Relaxed structures from a DFT study of these cases:
- tricarbonyl(trimethylenemethane)ruthenium adsorbed on a full inhibitor layer of (dimethylamino)trimethylsilane (bound by SiMe3(NMe2) + H* → SiC3H9* + C2H7N; 3.9 per nm²) on amorphous Ta2O5 with 4.7 OH per nm²
- the reaction Ru(tmm)(CO)3 → Ru(tmm)(CO)2* + CO (Ru(tmm)(CO)3 = tricarbonyl(trimethylenemethane)ruthenium) at a full inhibitor layer of (dimethylamino)trimethylsilane (bound by SiMe3(NMe2) + H* → SiC3H9* + C2H7N; 3.9 per nm²) on amorphous Ta2O5 with 4.7 OH per nm²
- the reaction O-H* + Ru(tmm)(CO)3 → O-Ru(CO)3(tmm·H)* (Ru(tmm)(CO)3 = tricarbonyl(trimethylenemethane)ruthenium) at a full inhibitor layer of (dimethylamino)trimethylsilane (bound by SiMe3(NMe2) + H* → SiC3H9* + C2H7N; 3.9 per nm²) on amorphous Ta2O5 with 4.7 OH per nm²
- tricarbonyl(trimethylenemethane)ruthenium adsorbed on a full inhibitor layer of (dimethylamino)trimethylsilane (bound by SiMe3(NMe2) + H* → SiC3H9* + C2H7N; 3.9 per nm²), less one molecule per cell, on amorphous Ta2O5 with 4.7 OH per nm²
- the reaction O-H* + Ru(tmm)(CO)3 → O-Ru(CO)3(tmm·H)* (Ru(tmm)(CO)3 = tricarbonyl(trimethylenemethane)ruthenium) at a full inhibitor layer of (dimethylamino)trimethylsilane (bound by SiMe3(NMe2) + H* → SiC3H9* + C2H7N; 3.9 per nm²), less one molecule per cell, on amorphous Ta2O5 with 4.7 OH per nm²
- the reaction Ru(tmm)(CO)3 → Ru(tmm)(CO)2* + CO (Ru(tmm)(CO)3 = tricarbonyl(trimethylenemethane)ruthenium) at a full inhibitor layer of (dimethylamino)trimethylsilane (bound by SiMe3(NMe2) + H* → SiC3H9* + C2H7N; 3.9 per nm²), less one molecule per cell, on amorphous Ta2O5 with 4.7 OH per nm²

They can include metastable forms and reference structures, such as a clean host or a free molecule. Learned potentials proposed many of the starting structures, and made any amorphous part.

A slab (C19H50O69RuSi4Ta24), relaxed in r2SCAN+rVV10 with the first 49 atoms held:
167
Lattice="11.1278 0 0 -0.443 11.4116 0 0 0 32.5" pbc="T T F"
H 3.724 9.519 6
H 2.882 7.387 6.176
O 2.842 9.295 6.318
O 2.924 6.495 6.567
H 0.595 9.244 6.573
H 1.854 0.684 7.546
O 0.745 9.534 7.479
H 6.773 5.905 7.679
O 9.882 7.999 7.74
O 7.698 6.181 7.752
O 4.599 10.291 7.785
O 2.536 0.328 8.125
O 4.84 5.154 8.054
Ta 2.679 9.712 8.248
Ta 3.183 6.081 8.387
O 7.596 0.341 8.471
O 9.711 10.951 8.577
H 5.228 4.593 8.747
O 1.61 5.16 8.701
O 10.525 2.332 8.774
O 10.202 5.142 8.752
Ta 9.133 6.652 8.841
O 3.209 7.957 8.753
Ta 5.841 0.005 9.033
O 1.934 2.64 8.963
Ta 10.502 9.309 9.037
O 4.866 1.625 9.154
Ta 9.224 1.087 9.33
Ta 0.371 3.85 9.551
O 7.918 2.576 9.663
O 1.227 9.525 9.707
Ta 3.028 1.444 9.814
O 8.508 8.423 9.819
O 3.427 10.754 9.916
O -0.254 7.551 10.129
O 3.652 5.793 10.381
O 8.093 5.995 10.474
O 5.946 4.169 10.618
O 5.814 10.594 10.649
Ta 7.89 4.029 10.814
O 9.86 3.814 10.904
O 9.649 0.663 11.041
O 5.704 8.032 10.97
O 10.435 9.963 11.014
O 1.763 1.004 11.234
O 3.557 2.826 11.165
O 1.224 3.877 11.188
Ta 7.494 7.897 11.373
O 2.809 8.551 11.393
Ta 4.318 4.607 11.552
Ta 0.811 8.415 11.559
Ta 4.375 9.517 11.614
Ta -0.197 11.402 12.2
O 1.25 6.783 12.458
O 7.719 9.407 12.452
O 3.769 11.215 12.502
O -0.056 2.025 12.559
O 7.999 3.5 12.588
Ta 1.938 2.729 12.712
O 10.212 8.097 12.73
O 1.001 9.982 12.719
O 2.905 4.627 12.947
O 5.36 5.506 12.897
Ta 10.024 3.583 12.983
O 9.93 5.429 12.989
O 7.675 6.827 13.006
O 4.819 9.02 13.368
O 3.565 2.316 13.675
O 9.717 11.097 13.67
O 1.633 0.881 13.759
O 0.756 3.926 13.799
Ta 3.491 0.403 14.071
Ta 1.731 5.818 14.082
Ta 9.639 7.008 14.083
Ta 8.215 10.158 14.156
O 6.724 11.322 14.156
Ta 6.468 5.955 14.331
O 2.961 7.223 14.446
O 9.417 3.198 14.788
O 0.12 6.624 14.957
O 8.632 8.473 14.956
O 2.931 10.108 15
O 8.314 5.7 15.161
Ta 4.038 8.568 15.175
O 6.283 4.298 15.292
O 5.593 7.204 15.289
O 4.89 0.819 15.408
O 2.265 5.002 15.72
H 0.142 11.083 15.727
Ta 8.028 3.812 15.9
Ta 6.599 0.353 15.972
H -0.179 9.373 16.03
O 5.608 9.742 16.046
H 1.567 2.081 16.142
O 8.164 10.884 16.106
O 7.365 2.063 16.251
H 3.315 2.075 16.507
C -0.165 10.364 16.49
C 2.33 2.375 16.87
H 5.914 9.314 16.855
O 3.577 8.251 17.004
H 10.266 1.847 17.15
Si 2.266 4.214 17.155
H 0.606 10.351 17.26
Si 9.359 10.85 17.282
H 2.593 10.988 17.364
H 4.668 4.439 17.511
H 7.596 7.094 17.508
O 8.483 4.286 17.647
H 0.296 5.583 17.748
H 2.131 1.822 17.793
H 6.037 6.334 17.828
O 6.489 0.074 17.913
H -0.082 3.868 17.855
C 9.992 1.165 17.959
C 3.788 4.808 18.046
H 3.815 5.9 18.01
H 0.739 8.004 17.988
C 0.687 4.614 18.059
C 6.992 6.607 18.28
H 8.991 8.625 18.291
H 9.095 1.56 18.442
C 2.858 10.667 18.371
H 6.836 0.767 18.482
Si 3.035 8.817 18.465
C 8.902 9.657 18.634
H 3.798 11.156 18.63
H 10.804 1.185 18.692
C 1.413 7.984 18.847
Si 7.906 5.145 18.97
H 7.882 9.818 18.989
H 3.858 4.497 19.089
H 0.834 4.647 19.142
H 1.572 6.944 19.132
H 6.793 7.341 19.063
H 2.084 11.025 19.055
H 6.118 3.453 19.229
H 9.98 6.396 19.548
H 9.583 9.78 19.481
H 5.211 8.952 19.635
H 3.738 2.389 19.666
H 0.916 8.481 19.685
C 4.27 8.421 19.807
C 6.82 3.951 19.902
H 4.476 7.354 19.897
C 9.309 5.699 20.052
H 1.328 2.384 20.182
H 7.427 3.187 20.397
H 9.903 4.856 20.411
C 3.91 1.881 20.606
H 6.229 4.453 20.672
H 4.912 1.502 20.763
H 3.871 8.765 20.766
H 8.891 6.209 20.925
C 1.549 1.85 21.099
C 2.818 1.201 21.227
O 2.613 5.723 21.309
H 0.698 1.448 21.636
C 2.792 4.666 21.714
Ru 3.041 2.902 22.406
C 3.1 0.658 22.518
H 4.087 0.255 22.708
H 2.29 0.233 23.097
C 4.717 3.242 23.262
O 5.742 3.408 23.742
C 1.92 3.153 23.935
O 1.24 3.257 24.849

A slab (C19H50O69RuSi4Ta24), relaxed in r2SCAN+rVV10 with the first 49 atoms held:
167
Lattice="11.1278 0 0 -0.443 11.4116 0 0 0 32.5" pbc="T T F"
H 3.724 9.519 6
H 2.882 7.387 6.176
O 2.842 9.295 6.318
O 2.924 6.495 6.567
H 0.595 9.244 6.573
H 1.854 0.684 7.546
O 0.745 9.534 7.479
H 6.773 5.905 7.679
O 9.882 7.999 7.74
O 7.698 6.181 7.752
O 4.599 10.291 7.785
O 2.536 0.328 8.125
O 4.84 5.154 8.054
Ta 2.679 9.712 8.248
Ta 3.183 6.081 8.387
O 7.596 0.341 8.471
O 9.711 10.951 8.577
H 5.228 4.593 8.747
O 1.61 5.16 8.701
O 10.525 2.332 8.774
O 10.202 5.142 8.752
Ta 9.133 6.652 8.841
O 3.209 7.957 8.753
Ta 5.841 0.005 9.033
O 1.934 2.64 8.963
Ta 10.502 9.309 9.037
O 4.866 1.625 9.154
Ta 9.224 1.087 9.33
Ta 0.371 3.85 9.551
O 7.918 2.576 9.663
O 1.227 9.525 9.707
Ta 3.028 1.444 9.814
O 8.508 8.423 9.819
O 3.427 10.754 9.916
O -0.254 7.551 10.129
O 3.652 5.793 10.381
O 8.093 5.995 10.474
O 5.946 4.169 10.618
O 5.814 10.594 10.649
Ta 7.89 4.029 10.814
O 9.86 3.814 10.904
O 9.649 0.663 11.041
O 5.704 8.032 10.97
O 10.435 9.963 11.014
O 1.763 1.004 11.234
O 3.557 2.826 11.165
O 1.224 3.877 11.188
Ta 7.494 7.897 11.373
O 2.809 8.551 11.393
Ta 4.319 4.609 11.553
Ta 0.811 8.417 11.557
Ta 4.375 9.517 11.613
Ta -0.196 11.403 12.199
O 7.719 9.413 12.438
O 1.247 6.781 12.452
O 3.77 11.213 12.505
O -0.058 2.028 12.561
O 7.997 3.492 12.586
Ta 1.935 2.733 12.711
O 10.21 8.091 12.729
O 0.999 9.981 12.72
O 2.902 4.631 12.945
O 5.359 5.509 12.9
Ta 10.017 3.582 12.99
O 9.913 5.427 12.997
O 7.668 6.833 13.016
O 4.822 9.015 13.366
O 3.563 2.32 13.672
O 9.717 11.098 13.663
O 1.631 0.882 13.754
O 0.753 3.932 13.802
Ta 3.488 0.407 14.07
Ta 1.732 5.825 14.078
Ta 9.631 7.012 14.085
Ta 8.207 10.17 14.143
O 6.714 11.335 14.133
Ta 6.461 5.953 14.341
O 2.95 7.241 14.442
O 9.409 3.2 14.798
O 8.628 8.488 14.945
O 0.116 6.621 14.951
O 2.933 10.116 15
O 8.306 5.704 15.187
Ta 4.039 8.575 15.171
O 6.28 4.283 15.28
O 5.573 7.179 15.315
O 4.882 0.831 15.411
O 2.291 5.025 15.718
H 0.129 11.134 15.792
Ta 8.019 3.814 15.91
H -0.122 9.395 15.944
Ta 6.598 0.358 15.952
H 1.443 2.165 16.019
O 5.647 9.728 15.988
O 8.177 10.917 16.074
O 7.354 2.064 16.259
H 3.174 2.047 16.44
C -0.161 10.342 16.486
C 2.193 2.379 16.787
H 5.902 9.341 16.834
O 3.586 8.299 17.008
Si 2.225 4.211 17.135
H 0.598 10.298 17.268
Si 9.327 10.707 17.275
H 10.231 1.701 17.515
H 4.631 4.359 17.531
H 2.646 11.051 17.459
H 0.244 5.623 17.605
H 1.934 1.798 17.673
O 8.424 4.219 17.689
H 8.628 8.414 17.744
H -0.127 3.92 17.853
O 6.032 11.408 17.873
C 0.638 4.685 18
C 3.751 4.692 18.09
H 0.776 8.003 18.061
C 9.937 0.905 18.205
H 3.809 5.78 18.168
C 8.761 9.307 18.361
H 6.694 0.708 18.482
Si 3.08 8.831 18.491
C 2.863 10.687 18.464
H 6.215 6.121 18.57
H 9.02 1.211 18.709
H 6.04 2.773 18.811
H 7.812 9.542 18.847
H 3.775 11.184 18.8
C 1.476 7.974 18.898
H 10.724 0.817 18.961
H 3.791 4.264 19.095
H 0.776 4.808 19.076
H 1.655 6.927 19.146
H 9.498 9.075 19.135
H 2.036 10.982 19.116
H 7.703 6.863 19.172
Si 7.867 4.41 19.253
C 6.998 6.043 19.328
H 5.345 8.785 19.507
C 6.715 2.99 19.642
H 1.001 8.444 19.764
C 4.358 8.399 19.776
H 2.749 1.661 19.944
H 7.283 2.091 19.901
H 1.236 2.701 19.878
H 4.442 7.322 19.928
H 9.929 3.481 20.235
H 9.945 5.252 20.297
H 6.529 6.193 20.303
C 9.317 4.367 20.415
C 2.038 2.282 20.474
H 6.094 3.235 20.509
H 4.077 8.85 20.732
H 8.965 4.329 21.449
C 2.478 2.99 21.635
O 9.519 1.111 21.745
H 0.634 4.12 21.807
H 4.158 1.655 21.948
O 1.749 9.943 21.918
C 10.629 1.217 22.006
C 1.416 11.022 22.111
Ru 1.356 1.425 22.429
C 3.428 2.286 22.44
C 1.449 3.67 22.359
H 1.695 4.126 23.309
H 3.723 2.708 23.392
C 1.16 1.271 24.327
O 1.069 1.212 25.465

A slab (C12H44O66Si4Ta24), relaxed in r2SCAN+rVV10 with the first 49 atoms held:
150
Lattice="11.1278 0 0 -0.443 11.4116 0 0 0 27.5" pbc="T T F"
H 3.724 9.519 6
H 2.882 7.387 6.176
O 2.842 9.295 6.318
O 2.924 6.495 6.567
H 0.595 9.244 6.573
H 1.854 0.684 7.546
O 0.745 9.534 7.479
H 6.773 5.905 7.679
O 9.882 7.999 7.74
O 7.698 6.181 7.752
O 4.599 10.291 7.785
O 2.536 0.328 8.125
O 4.84 5.154 8.054
Ta 2.679 9.712 8.248
Ta 3.183 6.081 8.387
O 7.596 0.341 8.471
O 9.711 10.951 8.577
H 5.228 4.593 8.747
O 1.61 5.16 8.701
O 10.525 2.332 8.774
O 10.202 5.142 8.752
Ta 9.133 6.652 8.841
O 3.209 7.957 8.753
Ta 5.841 0.005 9.033
O 1.934 2.64 8.963
Ta 10.502 9.309 9.037
O 4.866 1.625 9.154
Ta 9.224 1.087 9.33
Ta 0.371 3.85 9.551
O 7.918 2.576 9.663
O 1.227 9.525 9.707
Ta 3.028 1.444 9.814
O 8.508 8.423 9.819
O 3.427 10.754 9.916
O -0.254 7.551 10.129
O 3.652 5.793 10.381
O 8.093 5.995 10.474
O 5.946 4.169 10.618
O 5.814 10.594 10.649
Ta 7.89 4.029 10.814
O 9.86 3.814 10.904
O 9.649 0.663 11.041
O 5.704 8.032 10.97
O 10.435 9.963 11.014
O 1.763 1.004 11.234
O 3.557 2.826 11.165
O 1.224 3.877 11.188
Ta 7.494 7.897 11.373
O 2.809 8.551 11.393
Ta 4.318 4.608 11.553
Ta 0.811 8.417 11.558
Ta 4.375 9.518 11.612
Ta -0.195 11.404 12.197
O 7.719 9.414 12.436
O 1.25 6.784 12.458
O 3.77 11.213 12.503
O -0.057 2.028 12.56
O 7.998 3.493 12.587
Ta 1.935 2.735 12.713
O 10.211 8.092 12.728
O 1.001 9.983 12.719
O 2.902 4.632 12.947
O 5.359 5.508 12.9
Ta 10.019 3.583 12.986
O 9.915 5.429 12.997
O 7.668 6.834 13.017
O 4.82 9.014 13.366
O 3.563 2.321 13.673
O 9.72 11.098 13.662
O 1.632 0.885 13.758
O 0.753 3.933 13.802
Ta 3.488 0.408 14.069
Ta 1.73 5.825 14.084
Ta 9.632 7.014 14.085
Ta 8.209 10.172 14.139
O 6.721 11.344 14.124
Ta 6.461 5.953 14.341
O 2.951 7.238 14.455
O 9.411 3.199 14.795
O 8.63 8.49 14.944
O 0.115 6.623 14.953
O 2.934 10.117 15
O 8.309 5.706 15.186
Ta 4.042 8.578 15.172
O 6.284 4.285 15.282
O 5.573 7.178 15.316
O 4.887 0.83 15.404
O 2.278 5.019 15.724
H 0.118 11.142 15.787
Ta 6.604 0.362 15.943
Ta 8.027 3.817 15.908
H -0.102 9.401 15.959
O 5.661 9.726 15.971
O 8.181 10.921 16.067
H 1.485 2.109 16.161
O 7.353 2.069 16.259
H 3.243 2.072 16.478
C -0.158 10.353 16.491
H 5.923 9.335 16.813
C 2.273 2.388 16.867
O 3.596 8.317 17.015
Si 2.255 4.228 17.156
H 0.602 10.332 17.273
Si 9.323 10.702 17.273
H 10.235 1.692 17.549
H 4.661 4.451 17.506
H 2.607 11.065 17.469
O 8.449 4.22 17.684
H 8.626 8.403 17.699
H 2.093 1.847 17.799
H -0.111 3.942 17.795
H 0.315 5.649 17.796
O 6.037 11.402 17.863
C 0.676 4.653 18.053
C 3.783 4.763 18.079
H 0.782 8.051 18.106
C 9.911 0.891 18.219
H 3.815 5.852 18.153
C 8.754 9.285 18.334
H 6.642 0.722 18.466
Si 3.099 8.861 18.496
C 2.882 10.713 18.463
H 6.244 6.138 18.551
H 8.97 1.197 18.678
H 3.814 11.21 18.735
H 6.027 2.813 18.777
H 7.799 9.51 18.814
C 1.499 8.006 18.928
H 10.663 0.8 19.008
H 3.855 4.339 19.084
H 0.812 4.607 19.136
H 9.482 9.038 19.11
Si 7.882 4.414 19.244
H 7.735 6.867 19.158
H 1.671 6.955 19.163
H 2.102 11.028 19.162
C 7.024 6.054 19.312
H 5.366 8.828 19.51
C 6.712 3.001 19.608
H 7.275 2.089 19.83
C 4.383 8.435 19.78
H 1.041 8.473 19.805
H 4.475 7.359 19.933
H 9.893 3.445 20.313
H 9.972 5.21 20.299
H 6.552 6.209 20.285
C 9.305 4.357 20.433
H 6.104 3.224 20.488
H 4.103 8.887 20.737
H 8.925 4.382 21.458

A slab (C12H44O66Si4Ta24), relaxed in r2SCAN+rVV10 with the first 49 atoms held:
150
Lattice="11.1278 0 0 -0.443 11.4116 0 0 0 27.5" pbc="T T F"
H 3.724 9.519 6
H 2.882 7.387 6.176
O 2.842 9.295 6.318
O 2.924 6.495 6.567
H 0.595 9.244 6.573
H 1.854 0.684 7.546
O 0.745 9.534 7.479
H 6.773 5.905 7.679
O 9.882 7.999 7.74
O 7.698 6.181 7.752
O 4.599 10.291 7.785
O 2.536 0.328 8.125
O 4.84 5.154 8.054
Ta 2.679 9.712 8.248
Ta 3.183 6.081 8.387
O 7.596 0.341 8.471
O 9.711 10.951 8.577
H 5.228 4.593 8.747
O 1.61 5.16 8.701
O 10.525 2.332 8.774
O 10.202 5.142 8.752
Ta 9.133 6.652 8.841
O 3.209 7.957 8.753
Ta 5.841 0.005 9.033
O 1.934 2.64 8.963
Ta 10.502 9.309 9.037
O 4.866 1.625 9.154
Ta 9.224 1.087 9.33
Ta 0.371 3.85 9.551
O 7.918 2.576 9.663
O 1.227 9.525 9.707
Ta 3.028 1.444 9.814
O 8.508 8.423 9.819
O 3.427 10.754 9.916
O -0.254 7.551 10.129
O 3.652 5.793 10.381
O 8.093 5.995 10.474
O 5.946 4.169 10.618
O 5.814 10.594 10.649
Ta 7.89 4.029 10.814
O 9.86 3.814 10.904
O 9.649 0.663 11.041
O 5.704 8.032 10.97
O 10.435 9.963 11.014
O 1.763 1.004 11.234
O 3.557 2.826 11.165
O 1.224 3.877 11.188
Ta 7.494 7.897 11.373
O 2.809 8.551 11.393
Ta 4.318 4.607 11.55
Ta 0.811 8.414 11.559
Ta 4.375 9.516 11.614
Ta -0.196 11.402 12.198
O 1.252 6.783 12.459
O 7.722 9.406 12.451
O 3.768 11.216 12.504
O -0.057 2.026 12.561
O 7.999 3.499 12.589
Ta 1.937 2.73 12.712
O 10.217 8.097 12.736
O 1.003 9.983 12.718
O 2.905 4.629 12.946
O 5.358 5.512 12.893
Ta 10.023 3.583 12.986
O 9.929 5.43 12.986
O 7.676 6.829 13.007
O 4.813 9.023 13.37
O 3.565 2.319 13.676
O 9.724 11.095 13.672
O 1.634 0.882 13.758
O 0.757 3.927 13.804
Ta 3.492 0.407 14.071
Ta 1.737 5.818 14.084
Ta 9.64 7.005 14.085
O 6.735 11.323 14.15
Ta 8.222 10.156 14.155
Ta 6.464 5.958 14.327
O 2.947 7.239 14.457
O 9.415 3.206 14.791
O 0.121 6.61 14.959
O 8.635 8.47 14.959
O 2.932 10.118 15.013
O 8.308 5.702 15.162
Ta 4.035 8.576 15.182
O 6.275 4.297 15.283
O 5.583 7.202 15.286
O 4.899 0.818 15.403
O 2.304 5.004 15.713
H 0.145 11.022 15.714
Ta 8.016 3.814 15.897
Ta 6.607 0.351 15.967
O 5.623 9.737 16.032
H 1.551 2.034 16.124
H -0.181 9.327 16.084
O 8.172 10.882 16.103
O 7.367 2.062 16.25
H 3.305 2.075 16.467
C -0.161 10.335 16.505
C 2.317 2.352 16.837
H 5.933 9.306 16.838
O 3.59 8.269 17.019
H 10.265 1.836 17.113
Si 2.231 4.187 17.13
H 0.614 10.349 17.272
Si 9.364 10.849 17.283
H 10.948 3.94 17.539
H 7.533 7.105 17.464
H 2.583 11.023 17.466
O 8.437 4.295 17.65
H 4.607 4.38 17.65
H 2.148 1.812 17.772
H 0.31 5.612 17.767
H 5.983 6.333 17.801
O 6.497 0.058 17.904
C 10.001 1.17 17.938
C 0.606 4.579 17.943
H 0.775 7.946 17.949
C 3.696 4.735 18.14
H 3.742 5.825 18.169
C 6.937 6.623 18.245
H 8.95 8.634 18.295
H 9.106 1.57 18.418
H 6.816 0.752 18.487
Si 3.041 8.808 18.484
C 2.882 10.665 18.451
C 8.886 9.667 18.639
H 10.82 1.212 18.662
H 3.843 11.129 18.682
C 1.41 7.972 18.838
H 0.639 4.408 19.022
Si 7.875 5.185 18.955
H 6.734 7.366 19.018
H 7.869 9.852 18.994
H 3.682 4.354 19.164
H 1.565 6.944 19.169
H 2.143 11.012 19.179
H 6.072 3.524 19.323
H 9.95 6.465 19.45
H 9.569 9.775 19.485
H 0.867 8.498 19.628
H 5.195 8.901 19.702
C 4.248 8.373 19.841
C 6.825 4.009 19.948
H 4.449 7.303 19.912
C 9.289 5.789 19.994
H 7.451 3.235 20.399
H 9.891 4.965 20.38
H 6.3 4.524 20.756
H 8.882 6.338 20.849
H 3.833 8.701 20.799

A slab (C12H44O66Si4Ta24), relaxed in r2SCAN+rVV10 with the first 49 atoms held:
150
Lattice="11.1278 0 0 -0.443 11.4116 0 0 0 27.5" pbc="T T F"
H 3.724 9.519 6
H 2.882 7.387 6.176
O 2.842 9.295 6.318
O 2.924 6.495 6.567
H 0.595 9.244 6.573
H 1.854 0.684 7.546
O 0.745 9.534 7.479
H 6.773 5.905 7.679
O 9.882 7.999 7.74
O 7.698 6.181 7.752
O 4.599 10.291 7.785
O 2.536 0.328 8.125
O 4.84 5.154 8.054
Ta 2.679 9.712 8.248
Ta 3.183 6.081 8.387
O 7.596 0.341 8.471
O 9.711 10.951 8.577
H 5.228 4.593 8.747
O 1.61 5.16 8.701
O 10.525 2.332 8.774
O 10.202 5.142 8.752
Ta 9.133 6.652 8.841
O 3.209 7.957 8.753
Ta 5.841 0.005 9.033
O 1.934 2.64 8.963
Ta 10.502 9.309 9.037
O 4.866 1.625 9.154
Ta 9.224 1.087 9.33
Ta 0.371 3.85 9.551
O 7.918 2.576 9.663
O 1.227 9.525 9.707
Ta 3.028 1.444 9.814
O 8.508 8.423 9.819
O 3.427 10.754 9.916
O -0.254 7.551 10.129
O 3.652 5.793 10.381
O 8.093 5.995 10.474
O 5.946 4.169 10.618
O 5.814 10.594 10.649
Ta 7.89 4.029 10.814
O 9.86 3.814 10.904
O 9.649 0.663 11.041
O 5.704 8.032 10.97
O 10.435 9.963 11.014
O 1.763 1.004 11.234
O 3.557 2.826 11.165
O 1.224 3.877 11.188
Ta 7.494 7.897 11.373
O 2.809 8.551 11.393
Ta 4.312 4.603 11.552
Ta 0.809 8.412 11.573
Ta 4.365 9.52 11.569
Ta -0.22 11.396 12.223
O 7.664 9.399 12.48
O 3.783 11.188 12.512
O -0.055 2.027 12.575
O 8.001 3.528 12.596
O 1.323 6.827 12.553
Ta 1.936 2.727 12.714
O 10.228 8.068 12.717
O 1 9.975 12.72
O 5.385 5.49 12.876
Ta 10.023 3.596 12.991
O 2.92 4.641 12.974
O 9.948 5.43 13.008
O 7.705 6.828 13.012
O 4.818 8.962 13.307
O 9.672 11.022 13.64
O 1.639 0.866 13.741
O 3.565 2.306 13.668
O 0.772 3.937 13.813
O 7.285 0.205 14.101
Ta 3.499 0.393 14.073
Ta 9.643 7.034 14.107
Ta 1.761 5.82 14.157
Ta 8.105 10.193 14.181
Ta 6.513 5.89 14.305
O 2.971 7.247 14.672
O 9.422 3.169 14.802
O 0.129 6.604 14.971
O 8.697 8.512 14.977
O 3.013 10.095 15.009
Ta 4.183 8.59 15.116
O 8.346 5.695 15.174
O 6.351 4.232 15.259
O 5.621 7.109 15.276
O 4.935 0.83 15.359
O 6.128 9.655 15.461
H 0.504 0.071 15.684
O 2.269 4.966 15.807
H -0.116 9.743 15.825
Ta 6.667 0.442 15.94
H 1.199 2.134 15.92
Ta 8.085 3.814 15.944
O 8.223 11.019 16.106
H 6.483 9.156 16.21
H 2.919 1.787 16.259
C -0.117 10.676 16.393
O 7.372 2.109 16.455
C 1.998 2.224 16.656
H 1.125 8.406 16.868
Si 2.327 3.993 17.13
O 4.184 8.663 17.063
H 0.722 10.648 17.089
H 4.781 3.795 17.17
Si 9.409 10.936 17.283
H 1.716 1.645 17.537
H 1.72 6.886 17.487
H 7.477 7.141 17.474
H 10.173 1.966 17.618
O 8.6 4.37 17.651
O 5.81 11.144 17.669
H 6.038 6.175 17.776
C 1.53 7.924 17.757
H 5.344 10.303 17.772
H 2.751 11.158 17.843
C 4.018 4.077 17.9
H 0.083 4.757 17.855
H 9.115 8.568 17.891
C 9.865 1.123 18.24
C 6.937 6.583 18.243
H 4.248 5.076 18.273
Si 3.096 8.746 18.313
C 1.015 4.492 18.36
C 9.032 9.516 18.426
H 0.759 7.942 18.531
H 8.885 1.353 18.663
H 4.077 3.38 18.742
C 2.836 10.547 18.744
H 8.025 9.594 18.843
H 0.798 3.651 19.025
H 1.309 5.34 18.98
Si 8.032 5.261 18.958
H 6.617 7.293 19.008
H 10.581 1.05 19.065
H 10.084 6.624 19.187
H 9.74 9.491 19.259
H 1.921 10.677 19.33
H 3.666 10.95 19.33
H 6.349 3.533 19.493
H 4.028 6.831 19.619
C 3.805 7.882 19.809
C 9.471 6.018 19.855
C 7.117 4.071 20.052
H 4.722 8.367 20.151
H 10.113 5.26 20.306
H 7.802 3.334 20.479
H 3.087 7.925 20.633
H 9.098 6.669 20.651
H 6.627 4.593 20.878
